Relaxed point defects in PS2IZn4 (I-4)

Each is one defect in a periodic cell, named by the atoms that it adds and removes. Nearby atoms may have rearranged, and its site needn't be the most stable one. Unless it was free, the lattice is the bulk crystal's, which may come from another functional.

One interstitial I atom (I7P6S12Zn24, charge +2, atomic moments summing to 0.7 μB), relaxed in r2SCAN:
49
Lattice="2.8032 -8.4096 -5.6419 2.8032 8.4096 -5.6419 8.4096 -2.8032 5.6419" pbc="T T T"
S 5.603 2.787 -8.405
S 5.58 -2.509 -8.224
Zn 4.362 1.371 -7.074
Zn 4.403 -4.025 -6.8
Zn 6.905 -1.485 -6.622
P 2.897 -8.371 -5.607
S 5.661 -5.611 -5.615
P 2.816 -2.838 -5.638
P 8.456 -2.795 -5.593
S 5.556 0.056 -5.55
P 8.397 2.737 -5.569
Zn 4.033 -6.801 -4.384
Zn 7.294 -4.384 -4.404
Zn 12.914 -4.298 -4.41
Zn 3.974 -1.29 -4.421
Zn 9.668 -1.234 -4.443
Zn 7.241 1.16 -4.376
I 3.742 3.033 -4.295
Zn 4.352 5.558 -4.122
I 11.148 -2.964 -2.922
S 2.824 0.011 -2.863
I 5.656 -8.389 -2.766
S 8.406 -5.687 -2.828
I 5.583 -2.868 -2.831
S 8.428 -0.114 -2.847
I 11.264 2.763 -2.734
I 6.101 2.533 -2.333
Zn 7.155 -1.273 -1.254
Zn 9.531 1.237 -1.292
Zn 9.749 -9.985 -1.162
Zn 9.628 -4.557 -1.224
Zn 4.077 -4.495 -1.168
Zn 1.611 -1.082 -1.249
Zn 4.008 1.135 -1.151
Zn 7.2 -6.797 -1.149
Zn 7.328 4.542 -1.071
P 10.794 -0.534 -0.487
S 8.221 -3.03 -0.071
S 3.062 -2.563 -0.067
S 8.469 -8.406 0.025
P 5.741 0.055 -0.015
S 8.575 2.817 0.094
Zn 9.786 -1.921 1.14
Zn 10.075 -7.189 1.238
Zn 6.713 -4.152 1.337
Zn 4.607 -1.432 1.33
Zn 6.911 1.581 1.256
I 8.522 -0.034 2.785
S 5.701 -2.753 2.882

One interstitial S atom (I6P6S13Zn24, charge -2), loosely relaxed in r2SCAN:
49
Lattice="2.8032 -8.4096 -5.6419 2.8032 8.4096 -5.6419 8.4096 -2.8032 5.6419" pbc="T T T"
S 5.639 -2.87 -8.479
I 8.374 -0.023 -8.475
Zn 4.616 1.64 -6.989
Zn 6.849 -1.637 -6.859
Zn 4.559 -3.782 -6.641
P 3.041 2.724 -5.812
S 5.671 0.01 -5.651
P 8.409 -2.786 -5.639
S 11.093 -0.05 -5.563
S 5.716 -5.514 -5.54
P 2.92 -2.624 -5.527
Zn 3.934 -6.804 -4.659
Zn 4.021 4.31 -4.506
Zn 12.786 -4.47 -4.385
Zn 9.473 -1.207 -4.361
Zn 7.295 1.264 -4.445
Zn 7.344 -4.355 -4.331
Zn 3.988 -1.031 -4.322
S 2.9 -5.566 -2.982
I 11.203 2.753 -2.872
S 8.483 -5.702 -2.822
I 11.254 -2.793 -2.834
I 5.654 -2.739 -2.82
S 2.624 0.13 -2.848
S 8.38 0.056 -2.798
I 5.638 2.826 -2.843
I 11.183 -8.348 -1.757
Zn 9.747 -4.535 -1.26
Zn 4.094 -4.385 -1.329
Zn 1.485 -1.228 -1.287
Zn 3.849 1.291 -1.297
Zn 7.181 4.596 -1.306
Zn 7.157 -6.826 -1.226
Zn 9.515 -10.219 -1.092
Zn 7.293 -0.977 -0.928
Zn 9.555 1.059 -0.944
S 8.447 -2.996 -0.154
P 5.374 0.098 -0.165
P 5.604 -5.585 -0.065
S 2.808 -2.809 -0.085
S 8.339 3.012 -0.115
P 11.176 5.458 0.05
S 8.441 0.043 0.885
Zn 10.094 -7.168 1.037
Zn 10.06 -1.579 0.984
Zn 6.709 1.556 1.049
Zn 4.389 -1.496 1.111
Zn 6.853 -4.077 1.156
S 5.619 -2.727 2.686

One interstitial S atom (I6P6S13Zn24, charge -1, atomic moments summing to 0.7 μB), loosely relaxed in r2SCAN:
49
Lattice="2.8032 -8.4096 -5.6419 2.8032 8.4096 -5.6419 8.4096 -2.8032 5.6419" pbc="T T T"
P 5.604 -0.07 -11.201
S 5.583 -2.843 -8.442
I 8.393 -0.037 -8.449
Zn 4.452 1.595 -6.959
Zn 6.791 -1.621 -6.847
Zn 4.508 -3.895 -6.641
P 8.375 -2.765 -5.652
P 2.949 2.822 -5.739
S 5.59 0.015 -5.647
S 11.141 -0.003 -5.579
S 5.698 -5.573 -5.526
P 2.902 -2.702 -5.525
Zn 3.996 -6.842 -4.482
Zn 7.247 1.253 -4.508
Zn 12.802 -4.397 -4.374
Zn 7.328 -4.347 -4.352
Zn 9.5 -1.185 -4.438
Zn 3.993 4.383 -4.429
Zn 3.964 -1.1 -4.321
S 8.472 -5.702 -2.86
S 2.833 -5.583 -2.887
S 8.369 0.054 -2.889
I 5.637 -2.771 -2.822
I 11.191 -2.793 -2.814
S 2.706 0.13 -2.807
I 5.634 2.832 -2.84
I 11.17 -8.337 -2.039
Zn 9.733 -4.601 -1.256
Zn 4.05 -4.391 -1.268
Zn 7.168 4.615 -1.282
Zn 7.168 -6.801 -1.233
Zn 1.531 -1.164 -1.218
Zn 9.604 1.202 -1.194
Zn 3.986 1.288 -1.244
Zn 9.583 -10.132 -1.07
Zn 7.289 -1.135 -1.115
P 5.597 -5.588 -0.065
S 8.452 -3.061 -0.127
P 5.505 0.023 -0.101
S 8.373 3.052 -0.111
S 2.802 -2.79 -0.03
S 8.523 0.019 0.533
Zn 10.062 -7.16 1.135
Zn 10.038 -1.633 1.05
Zn 6.832 1.57 1.087
Zn 6.802 -4.075 1.173
Zn 4.423 -1.528 1.169
S 5.647 -2.724 2.747
I 8.429 -5.598 2.796

One interstitial P atom (I6P7S12Zn24, charge +1), relaxed in r2SCAN:
49
Lattice="2.8032 -8.4096 -5.6419 2.8032 8.4096 -5.6419 8.4096 -2.8032 5.6419" pbc="T T T"
P 5.583 -0.024 -11.19
S 5.633 -2.835 -8.361
I 8.4 -0.013 -8.403
S 5.53 2.83 -8.415
Zn 4.186 1.731 -6.864
Zn 4.387 -4.006 -6.776
Zn 6.851 -1.628 -6.792
P 8.38 -2.985 -5.702
S 5.424 0.017 -5.748
S 11.209 -0.02 -5.659
P 2.825 -2.793 -5.637
S 5.64 5.577 -5.55
S 5.567 -5.63 -5.542
P 2.748 2.849 -5.322
Zn 9.601 -1.389 -4.667
Zn 7.065 1.235 -4.685
Zn 3.932 -6.855 -4.344
Zn 7.147 -4.354 -4.323
Zn 3.996 -1.302 -4.346
Zn 4.091 4.423 -4.267
Zn 9.415 -6.897 -4.167
Zn 12.913 -4.33 -4.23
S 8.129 -0.267 -3.284
I 11.134 -2.738 -2.807
I 5.622 2.662 -2.792
S 8.428 5.528 -2.761
S 8.35 -5.531 -2.687
I 5.624 -2.749 -2.74
S 2.854 -0.076 -2.668
Zn 9.547 1.32 -2.652
Zn 4.063 -4.385 -1.265
Zn 7.156 4.301 -1.257
Zn 9.647 -10.095 -1.166
Zn 7.133 -6.776 -1.159
Zn 9.661 -4.381 -1.135
Zn 4.027 1.174 -1.065
Zn 1.634 -1.153 -0.992
Zn 7.557 -0.74 -0.882
P 9.301 0.904 -0.456
P 5.577 -5.566 0.004
S 8.465 -2.725 0.064
P 5.608 -0.007 0.101
S 8.432 2.718 0.364
Zn 10.098 -7.225 1.126
Zn 6.756 -3.94 1.12
Zn 4.461 -1.596 1.295
Zn 10.045 -1.665 1.46
I 8.602 -5.416 2.65
I 8.402 -0.044 2.956

One interstitial P atom (I6P7S12Zn24, charge +3), loosely relaxed in r2SCAN:
49
Lattice="2.8032 -8.4096 -5.6419 2.8032 8.4096 -5.6419 8.4096 -2.8032 5.6419" pbc="T T T"
S 5.661 -2.797 -8.397
I 8.366 0.029 -8.432
S 5.519 2.846 -8.408
Zn 4.469 1.399 -6.996
Zn 4.444 -3.954 -6.782
Zn 6.828 -1.558 -6.786
S 5.579 -5.605 -5.563
P 2.836 -2.817 -5.628
P 8.338 -2.821 -5.596
P 13.995 -2.765 -5.616
S 5.558 0.009 -5.564
Zn 9.6 -1.258 -4.547
Zn 7.228 1.287 -4.481
Zn 3.934 -6.814 -4.369
Zn 7.147 -4.354 -4.369
Zn 4.067 4.505 -4.38
Zn 9.253 -6.85 -4.266
Zn 12.966 -4.332 -4.314
Zn 4.014 -1.343 -4.337
S 8.379 -0.065 -2.949
I 11.174 -2.806 -2.821
S 2.89 -0.015 -2.759
I 5.568 2.779 -2.847
S 8.345 -5.525 -2.725
I 5.64 -2.765 -2.74
Zn 10.168 0.846 -1.978
Zn 6.795 4.776 -1.6
Zn 7.126 -6.774 -1.19
Zn 9.688 -4.45 -1.166
Zn 4.03 -4.391 -1.22
Zn 9.534 -10.109 -1.126
Zn 1.593 -1.098 -1.132
Zn 7.278 -1.069 -1.106
Zn 4.025 1.25 -1.13
S 8.394 -8.398 -0.018
P 5.572 -5.58 -0.026
S 2.803 -2.764 -0.004
S 8.425 -2.825 0.005
P 5.579 0.006 -0.004
P 11.115 0.14 0.109
P 9 0.611 0.313
S 8.522 2.6 0.305
Zn 10.054 -7.203 1.144
Zn 6.715 -4.021 1.156
Zn 4.368 -1.497 1.212
Zn 10.075 -1.855 1.26
I 8.483 -5.474 2.755
S 5.609 -2.747 2.775
I 8.493 -0.084 2.931

One interstitial P atom (I6P7S12Zn24, charge -1), loosely relaxed in r2SCAN:
49
Lattice="2.8032 -8.4096 -5.6419 2.8032 8.4096 -5.6419 8.4096 -2.8032 5.6419" pbc="T T T"
S 5.648 2.725 -8.461
I 8.397 -0.043 -8.401
S 5.781 -2.89 -8.305
Zn 4.387 -4.038 -6.849
Zn 4.487 1.502 -6.845
Zn 6.829 -1.621 -6.69
P 2.825 -2.864 -5.653
S 5.557 5.527 -5.683
S 5.619 -5.654 -5.616
S 11.242 -0.102 -5.616
P 2.951 2.61 -5.612
P 8.413 2.75 -5.56
P 2.832 8.317 -5.564
P 8.352 -2.757 -5.473
S 5.625 -0.047 -5.517
Zn 4.02 -6.911 -4.437
Zn 7.245 -4.461 -4.392
Zn 3.955 -1.308 -4.402
Zn 3.967 4.279 -4.423
Zn 13.012 -4.516 -4.264
Zn 9.644 -1.25 -4.329
Zn 7.254 1.226 -4.293
I 11.301 2.641 -2.869
I 5.593 -2.882 -2.765
I 11.252 -2.888 -2.763
S 2.76 -0.085 -2.802
I 5.557 2.783 -2.815
S 8.362 -5.681 -2.743
S 8.43 -0.056 -2.738
Zn 6.874 4.918 -1.46
Zn 3.991 1.182 -1.289
Zn 4.046 -4.528 -1.168
Zn 9.633 -4.488 -1.175
Zn 1.483 -1.276 -1.244
Zn 7.148 -1.216 -1.161
S 8.605 3.62 -1.219
Zn 9.58 -10.292 -1.143
Zn 7.167 -6.856 -1.115
Zn 9.685 0.895 -1.014
P 5.577 0.074 -0.093
S 8.385 -2.862 0.03
P 8.71 2.388 0.445
Zn 4.301 -1.452 0.972
Zn 10.079 -7.234 1.219
Zn 10.031 -1.633 1.23
Zn 6.72 -4.055 1.303
Zn 6.747 1.51 1.26
S 5.535 -2.501 2.577
I 8.439 -0.141 2.948

One interstitial P atom (I6P7S12Zn24, charge -3), loosely relaxed in r2SCAN:
49
Lattice="2.8032 -8.4096 -5.6419 2.8032 8.4096 -5.6419 8.4096 -2.8032 5.6419" pbc="T T T"
S 5.8 -2.67 -8.447
Zn 4.602 -3.886 -6.904
Zn 4.311 1.832 -6.921
Zn 6.967 -1.491 -6.813
P 2.966 -2.736 -5.799
S 5.613 0.17 -5.69
S 5.698 -5.559 -5.593
P 2.826 8.306 -5.625
P 8.435 -2.716 -5.496
Zn 3.935 4.487 -4.566
Zn 4.008 -6.881 -4.503
Zn 4.005 -1.144 -4.524
Zn 12.82 -4.49 -4.411
Zn 9.636 -1.058 -4.381
Zn 7.211 1.455 -4.438
Zn 7.334 -4.401 -4.343
S 2.778 0.125 -3.023
S 2.842 -5.58 -2.943
I 5.604 -2.756 -2.898
S 8.388 0.199 -2.865
I 5.504 3.017 -2.943
I 5.572 -8.243 -2.761
I 11.278 -2.702 -2.834
S 8.391 -5.702 -2.737
S 8.818 3.834 -2.061
Zn 3.971 1.384 -1.481
Zn 1.501 -1.123 -1.447
Zn 4.045 -4.404 -1.335
Zn 9.698 -4.394 -1.264
Zn 7.191 -1.054 -1.294
Zn 9.41 1.69 -1.201
Zn 7.17 -6.646 -0.999
Zn 7.169 4.199 -0.618
P 5.474 0.149 -0.365
S 2.726 -2.768 -0.225
S 8.451 -2.702 -0.181
P 11.093 0.276 -0.215
S 8.421 -8.34 0.012
P 5.592 -5.354 0.04
S 8.2 2.538 0.746
Zn 4.313 -1.502 0.811
Zn 10.192 -7.162 0.995
Zn 9.994 -1.37 0.998
Zn 6.431 -3.583 1.371
Zn 6.427 0.775 1.669
I 8.787 -5.556 2.442
P 5.941 -1.521 2.373
I 8.85 -0.054 3.076
Zn 6.702 -2.264 4.33

One interstitial P atom (I6P7S12Zn24, charge +2, atomic moments summing to 0.6 μB), loosely relaxed in r2SCAN:
49
Lattice="2.8032 -8.4096 -5.6419 2.8032 8.4096 -5.6419 8.4096 -2.8032 5.6419" pbc="T T T"
P 5.6 -0.011 -11.218
S 5.614 -2.843 -8.392
I 8.394 -0.008 -8.416
S 5.542 2.851 -8.428
Zn 4.339 1.561 -6.951
Zn 4.38 -3.988 -6.762
Zn 6.812 -1.599 -6.824
P 8.335 -2.901 -5.674
P 2.823 -2.775 -5.611
S 5.517 0.026 -5.647
S 11.202 -0.002 -5.647
S 5.564 -5.616 -5.546
Zn 9.6 -1.349 -4.638
Zn 7.21 1.254 -4.553
Zn 3.937 -6.849 -4.358
Zn 7.161 -4.374 -4.359
Zn 4.079 4.486 -4.356
Zn 12.938 -4.339 -4.281
Zn 3.997 -1.277 -4.34
Zn 9.396 -6.864 -4.207
S 8.352 -0.156 -3.082
I 5.587 2.717 -2.859
I 11.168 -2.797 -2.806
I 5.648 -2.744 -2.754
S 8.349 -5.529 -2.714
S 2.836 0.012 -2.749
Zn 10.131 0.759 -2.081
Zn 6.961 4.543 -1.472
Zn 4.064 -4.384 -1.252
Zn 7.134 -6.782 -1.18
Zn 9.611 -10.098 -1.123
Zn 9.66 -4.411 -1.145
Zn 1.616 -1.122 -1.098
Zn 7.302 -1.003 -1.092
Zn 4.009 1.225 -1.112
P 5.59 -5.565 -0.019
S 2.833 -2.789 0.021
S 8.438 -2.762 0.041
P 5.593 0.038 0.043
P 9.009 0.771 0.04
P 11.148 0.143 0.103
S 8.446 2.777 0.248
Zn 10.056 -7.174 1.162
Zn 6.741 -3.994 1.161
Zn 4.422 -1.531 1.24
Zn 10.013 -1.644 1.35
I 8.463 -5.522 2.797
S 5.619 -2.788 2.821
I 8.397 -0.062 3.023

One interstitial P atom (I6P7S12Zn24, charge -2, atomic moments summing to 0.6 μB), loosely relaxed in r2SCAN:
49
Lattice="2.8032 -8.4096 -5.6419 2.8032 8.4096 -5.6419 8.4096 -2.8032 5.6419" pbc="T T T"
S 5.772 -2.678 -8.482
Zn 4.511 -3.915 -7.001
Zn 4.345 1.811 -6.887
Zn 6.937 -1.499 -6.84
P 2.956 -2.744 -5.817
S 5.638 -5.546 -5.665
S 5.615 0.135 -5.689
P 8.441 -2.729 -5.585
Zn 3.956 4.478 -4.568
Zn 3.997 -6.862 -4.519
Zn 3.985 -1.141 -4.526
Zn 7.228 -4.306 -4.411
Zn 12.869 -4.321 -4.372
Zn 9.59 -1.12 -4.39
Zn 7.224 1.409 -4.402
I 5.603 -8.305 -2.856
S 2.862 -5.586 -2.916
I 5.604 -2.704 -2.858
S 2.816 0.139 -2.942
I 5.467 2.931 -2.939
I 11.256 -2.663 -2.81
S 8.366 0.102 -2.849
S 8.305 -5.55 -2.736
S 8.805 3.598 -2.16
Zn 1.486 -1.086 -1.411
Zn 4.044 -4.363 -1.304
Zn 9.707 -4.375 -1.264
Zn 4.072 1.31 -1.338
Zn 9.548 -10.038 -1.226
Zn 7.219 -1.083 -1.203
Zn 9.447 1.579 -1.193
Zn 7.113 -6.721 -1.127
Zn 7.228 4.311 -0.822
S 2.733 -2.721 -0.193
P 11.11 0.233 -0.174
S 8.482 -2.738 -0.106
P 5.575 0.107 -0.097
S 8.423 -8.332 0.005
P 5.579 -5.469 -0.022
S 8.298 2.715 0.712
Zn 10.243 -7.155 1.035
Zn 4.289 -1.488 0.983
Zn 10.058 -1.418 1.053
Zn 6.689 -3.869 1.25
Zn 6.615 1.399 1.484
I 8.837 -5.586 2.489
P 5.649 -2.307 2.554
I 8.537 -0.042 2.915
P 8.372 -2.797 5.581

One interstitial Zn atom (I6P6S12Zn25, charge +2), relaxed in r2SCAN:
49
Lattice="2.8032 -8.4096 -5.6419 2.8032 8.4096 -5.6419 8.4096 -2.8032 5.6419" pbc="T T T"
S 5.6 -2.845 -8.513
I 8.363 -0.043 -8.469
S 5.568 2.826 -8.468
Zn 4.43 1.575 -6.905
Zn 6.865 -1.563 -6.763
Zn 4.398 -3.976 -6.724
P 8.388 2.796 -5.665
S 5.606 -5.635 -5.632
P 8.376 -2.839 -5.616
S 5.557 -0.003 -5.617
S 11.164 -0.015 -5.64
Zn 9.556 -1.25 -4.451
Zn 7.223 1.245 -4.457
Zn 4.176 4.324 -4.506
Zn 3.956 -6.818 -4.42
Zn 7.203 -4.407 -4.413
Zn 12.833 -4.191 -4.396
Zn 3.953 -1.28 -4.397
S 8.345 -0.039 -2.864
S 8.374 -5.628 -2.816
I 5.609 -2.823 -2.843
I 11.184 -2.796 -2.791
S 2.777 -0.003 -2.836
I 5.587 2.766 -2.818
Zn 9.663 1.149 -1.438
Zn 4.061 -4.427 -1.254
Zn 7.047 4.532 -1.346
Zn 7.129 -6.807 -1.224
Zn 9.618 -4.468 -1.224
Zn 1.541 -1.173 -1.23
Zn 7.145 -1.211 -1.227
Zn 3.998 1.142 -1.208
Zn 9.494 -10.125 -1.108
S 2.824 -2.787 -0.061
P 11.22 -11.165 -0.032
P 11.187 -5.606 -0.002
S 8.382 -2.835 -0.033
P 5.586 -0.023 -0.04
P 11.171 -0.019 -0.038
S 8.418 2.748 0.031
Zn 10.006 -7.187 1.178
Zn 6.762 -4.066 1.181
Zn 10.011 -1.688 1.165
Zn 4.418 -1.557 1.195
Zn 6.642 1.564 1.186
Zn 9.885 1.418 1.314
I 8.407 -5.6 2.802
S 5.594 -2.806 2.793
I 8.355 -0.069 2.872

One interstitial Zn atom (I6P6S12Zn25, charge +1, atomic moments summing to 0.6 μB), relaxed in r2SCAN:
49
Lattice="2.8032 -8.4096 -5.6419 2.8032 8.4096 -5.6419 8.4096 -2.8032 5.6419" pbc="T T T"
S 5.64 -2.806 -8.453
I 8.383 -0.032 -8.468
Zn 4.436 1.564 -6.907
Zn 4.385 -3.983 -6.779
Zn 6.858 -1.58 -6.779
S 5.598 -5.632 -5.644
P 8.378 -2.816 -5.619
S 5.581 -0.008 -5.622
S 11.161 -0.035 -5.624
Zn 7.224 1.245 -4.453
Zn 4.138 4.364 -4.486
Zn 3.965 -6.849 -4.435
Zn 7.209 -4.393 -4.427
Zn 12.83 -4.278 -4.389
Zn 3.957 -1.263 -4.422
Zn 9.548 -1.252 -4.424
S 8.355 5.596 -2.863
S 2.783 -5.601 -2.849
S 8.381 -5.623 -2.826
I 5.6 -2.818 -2.832
I 11.199 -2.822 -2.803
S 2.774 0.004 -2.844
S 8.361 -0.011 -2.841
I 5.578 2.777 -2.84
Zn 9.656 1.174 -1.357
Zn 7.076 4.493 -1.286
Zn 7.15 -6.823 -1.227
Zn 9.622 -4.457 -1.228
Zn 4.051 -4.443 -1.25
Zn 1.539 -1.17 -1.233
Zn 7.145 -1.189 -1.223
Zn 4.014 1.165 -1.23
Zn 9.501 -10.159 -1.123
S 2.826 -2.784 -0.068
P 11.231 -0.009 -0.053
S 8.356 2.844 -0.057
P 5.597 -5.621 -0.032
P 11.189 -5.612 -0.01
S 8.381 -2.822 -0.03
P 5.59 0.002 -0.035
P 11.204 5.604 -0.005
Zn 10.01 -7.2 1.171
Zn 6.742 -4.051 1.184
Zn 10.026 -1.637 1.153
Zn 4.418 -1.545 1.189
Zn 6.703 1.587 1.171
Zn 9.827 1.379 1.345
I 8.404 -5.603 2.798
I 8.269 -0.152 2.938

I in place of one S atom (I7P6S11Zn24, charge +1), relaxed in r2SCAN:
48
Lattice="2.8032 -8.4096 -5.6419 2.8032 8.4096 -5.6419 8.4096 -2.8032 5.6419" pbc="T T T"
S 5.579 -2.869 -8.512
Zn 7.085 -1.899 -7.118
Zn 4.15 1.871 -7.125
Zn 4.364 -4.019 -6.857
S 11.177 -0.02 -5.663
S 5.598 -5.618 -5.639
P 8.468 -2.848 -5.616
P 13.987 -2.791 -5.633
I 5.6 -0.009 -5.639
Zn 7.229 -4.395 -4.45
Zn 4.006 4.353 -4.473
Zn 3.97 -6.856 -4.445
Zn 12.841 -4.368 -4.441
Zn 9.579 -1.228 -4.439
Zn 3.698 -1.483 -4.177
Zn 7.492 1.491 -4.177
S 2.824 -5.531 -2.879
I 5.629 -8.407 -2.838
S 8.395 -5.605 -2.83
I 5.621 -2.827 -2.797
I 11.192 -2.824 -2.838
S 2.744 0.027 -2.767
S 8.464 -0.004 -2.773
I 5.607 2.814 -2.78
I 11.215 2.793 -2.815
S 8.401 5.605 -2.828
Zn 9.633 -10.041 -1.227
Zn 7.185 -6.773 -1.207
Zn 4.024 -4.413 -1.188
Zn 9.612 -4.421 -1.222
Zn 1.522 -1.174 -1.175
Zn 7.176 -1.158 -1.195
Zn 4.047 1.165 -1.18
Zn 9.646 1.214 -1.158
Zn 7.231 4.418 -1.19
P 11.166 -5.652 -0.062
P 5.659 -5.529 -0.023
S 2.797 -2.793 0.002
S 8.431 -2.782 -0.013
P 5.614 -0.002 0.005
P 11.185 0.017 0.021
S 8.407 2.796 0.032
Zn 9.982 -7.183 1.153
Zn 6.826 -3.985 1.21
Zn 4.44 -1.567 1.205
Zn 10.033 -1.569 1.207
Zn 6.774 1.553 1.225
I 8.41 -0.023 2.824

I in place of one P atom (I7P5S12Zn24, charge +2), loosely relaxed in r2SCAN:
48
Lattice="2.8032 -8.4096 -5.6419 2.8032 8.4096 -5.6419 8.4096 -2.8032 5.6419" pbc="T T T"
I 8.417 -0.015 -8.457
S 5.612 -2.825 -8.439
S 5.568 2.841 -8.442
Zn 4.379 -3.972 -6.798
Zn 6.82 -1.603 -6.822
Zn 4.386 1.619 -6.803
S 5.681 -5.578 -5.663
P 8.416 -2.768 -5.661
I 2.808 -8.403 -5.642
P 2.815 -2.772 -5.647
S 5.615 0.01 -5.636
S 11.176 0.069 -5.607
P 8.407 2.811 -5.622
S 5.599 5.546 -5.597
Zn 7.284 -4.311 -4.409
Zn 4.011 -1.227 -4.448
Zn 9.554 -1.221 -4.431
Zn 7.241 1.237 -4.43
Zn 3.954 4.301 -4.394
Zn 4.297 -6.545 -4.155
Zn 12.496 -4.662 -4.157
S 2.819 0.035 -2.851
S 8.405 -5.602 -2.829
I 5.598 -2.826 -2.818
I 11.213 -2.791 -2.811
S 8.396 0.002 -2.826
I 5.619 2.785 -2.815
I 11.196 2.792 -2.817
S 8.384 5.585 -2.839
Zn 9.353 -9.697 -1.49
Zn 1.856 -1.495 -1.499
Zn 7.152 -6.717 -1.217
Zn 4.062 -4.441 -1.191
Zn 9.638 -4.444 -1.217
Zn 7.162 -1.188 -1.242
Zn 9.633 1.127 -1.212
Zn 4.084 1.165 -1.225
Zn 7.132 4.435 -1.219
S 8.401 -2.816 -0.038
P 5.604 -0.034 -0.016
P 11.202 -0.014 -0.003
S 8.343 2.755 -0.041
Zn 10.016 -1.607 1.143
Zn 10.063 -7.131 1.19
Zn 6.796 -4.013 1.159
Zn 4.43 -1.584 1.177
Zn 6.71 1.546 1.199
I 8.441 0.006 2.808

I in place of one Zn atom (I7P6S12Zn23, charge +1), loosely relaxed in r2SCAN:
48
Lattice="2.8032 -8.4096 -5.6419 2.8032 8.4096 -5.6419 8.4096 -2.8032 5.6419" pbc="T T T"
S 5.648 -2.706 -8.495
I 8.551 -0.163 -8.357
S 5.223 2.929 -8.192
Zn 4.382 -3.864 -6.945
Zn 6.897 -1.623 -6.82
Zn 4.267 1.519 -6.632
S 5.895 -5.462 -5.989
P 8.417 2.772 -5.664
P 2.829 -2.808 -5.623
P 8.446 -2.811 -5.62
S 5.627 -0.043 -5.583
S 11.222 -0.007 -5.611
S 5.602 5.604 -5.607
I 3.791 -6.517 -4.658
Zn 7.327 -4.38 -4.399
Zn 12.785 -4.359 -4.377
Zn 4.003 -1.275 -4.397
Zn 9.593 -1.234 -4.419
Zn 7.277 1.218 -4.423
Zn 3.97 4.37 -4.408
I 5.682 2.816 -2.875
S 8.428 -5.649 -2.811
I 5.605 -2.904 -2.818
I 11.224 -2.815 -2.79
S 2.809 -0.011 -2.821
S 8.427 -0.012 -2.806
I 11.171 2.869 -2.753
Zn 9.532 -9.964 -1.337
Zn 4.205 1.108 -1.34
Zn 7.156 -6.828 -1.234
Zn 4.004 -4.465 -1.152
Zn 9.661 -4.472 -1.202
Zn 1.666 -1.225 -1.218
Zn 7.211 -1.226 -1.218
Zn 9.643 1.16 -1.191
Zn 7.176 4.442 -1.224
S 8.425 -2.848 -0.005
P 5.664 -0.034 -0.017
S 8.425 2.828 -0.004
P 11.149 0.01 0.097
Zn 9.961 -7.099 1.21
Zn 6.786 -4.071 1.171
Zn 4.448 -1.56 1.209
Zn 9.984 -1.598 1.244
Zn 6.789 1.565 1.187
S 5.602 -2.847 2.771
I 8.403 0.008 2.827
P 8.306 -2.845 5.473

I in place of one Zn atom (I7P6S12Zn23, charge -1), loosely relaxed in r2SCAN:
48
Lattice="2.8032 -8.4096 -5.6419 2.8032 8.4096 -5.6419 8.4096 -2.8032 5.6419" pbc="T T T"
S 5.629 -2.657 -8.485
I 8.535 0.001 -8.295
S 5.588 2.821 -8.249
Zn 4.504 -3.83 -6.816
Zn 6.903 -1.527 -6.806
Zn 4.343 1.736 -6.723
S 6.056 -5.204 -5.833
S 5.487 5.675 -5.661
P 2.856 -2.805 -5.603
P 8.524 -2.649 -5.607
S 5.587 0.029 -5.585
I 3.92 -7.098 -5.391
Zn 12.653 -4.441 -4.379
Zn 3.986 -1.217 -4.393
Zn 9.709 -1.112 -4.424
Zn 7.252 1.246 -4.433
Zn 3.902 4.425 -4.434
Zn 7.445 -4.188 -4.336
I 11.142 2.622 -2.985
S 8.254 5.59 -2.985
I 5.62 2.842 -2.913
S 8.455 -5.565 -2.777
I 5.597 -2.807 -2.777
I 11.229 -2.759 -2.761
S 2.752 0.004 -2.824
S 8.393 -0.009 -2.806
Zn 9.392 -10.014 -1.402
Zn 1.427 -1.358 -1.443
Zn 7.202 -6.754 -1.181
Zn 7.126 -1.173 -1.195
Zn 9.585 1.183 -1.19
Zn 4.01 1.259 -1.23
Zn 7.122 4.469 -1.245
Zn 3.979 -4.41 -1.117
Zn 9.688 -4.435 -1.148
P 10.753 5.194 -0.436
S 8.537 -8.363 0
P 5.609 -5.596 -0.002
S 8.392 -2.802 0.009
P 5.529 0.015 -0.038
S 8.269 2.771 -0.029
P 11.111 0.029 0.076
Zn 10.295 -7.314 1.248
Zn 6.767 -4.045 1.194
Zn 4.269 -1.475 1.166
Zn 6.683 1.541 1.207
Zn 9.955 -1.552 1.26
I 8.344 0.058 2.818

S in place of one I atom (I5P6S13Zn24, charge -1), relaxed in r2SCAN:
48
Lattice="2.8032 -8.4096 -5.6419 2.8032 8.4096 -5.6419 8.4096 -2.8032 5.6419" pbc="T T T"
S 5.629 -2.824 -8.466
I 8.403 -0.013 -8.47
Zn 4.398 -3.971 -6.845
Zn 6.804 -1.623 -6.803
Zn 4.374 1.625 -6.832
S 5.638 -5.62 -5.689
P 2.813 -2.803 -5.65
P 8.414 -2.835 -5.69
S 5.605 0.03 -5.588
S 11.2 -0.014 -5.644
P 2.851 2.826 -5.595
P 8.375 2.791 -5.593
S 5.597 5.569 -5.608
Zn 3.996 -6.841 -4.477
Zn 7.228 -4.37 -4.455
Zn 12.867 -4.428 -4.481
Zn 9.528 -1.239 -4.458
Zn 3.968 -1.223 -4.431
Zn 7.04 1.483 -4.187
Zn 4.184 4.134 -4.185
S 8.347 5.594 -2.85
S 2.809 -5.609 -2.832
S 8.381 -5.617 -2.815
I 5.621 -2.817 -2.808
I 11.22 -2.824 -2.835
S 2.836 0.028 -2.807
S 8.406 0.045 -2.823
S 5.614 2.803 -2.816
Zn 4.29 1.374 -1.457
Zn 6.927 4.244 -1.452
Zn 9.596 -10.095 -1.223
Zn 7.128 -6.784 -1.183
Zn 4.044 -4.431 -1.191
Zn 9.645 -4.445 -1.223
Zn 1.613 -1.171 -1.186
Zn 7.208 -1.132 -1.194
Zn 9.665 1.172 -1.163
P 5.6 0.045 -0.053
S 8.418 -2.806 -0.002
S 8.374 2.807 -0.04
Zn 4.441 -1.551 1.137
Zn 10.041 -7.175 1.2
Zn 6.761 -4.027 1.199
Zn 10.07 -1.575 1.204
Zn 6.784 1.562 1.197
I 8.43 -5.606 2.826
I 8.398 -0.025 2.834
P 8.409 -2.811 5.621
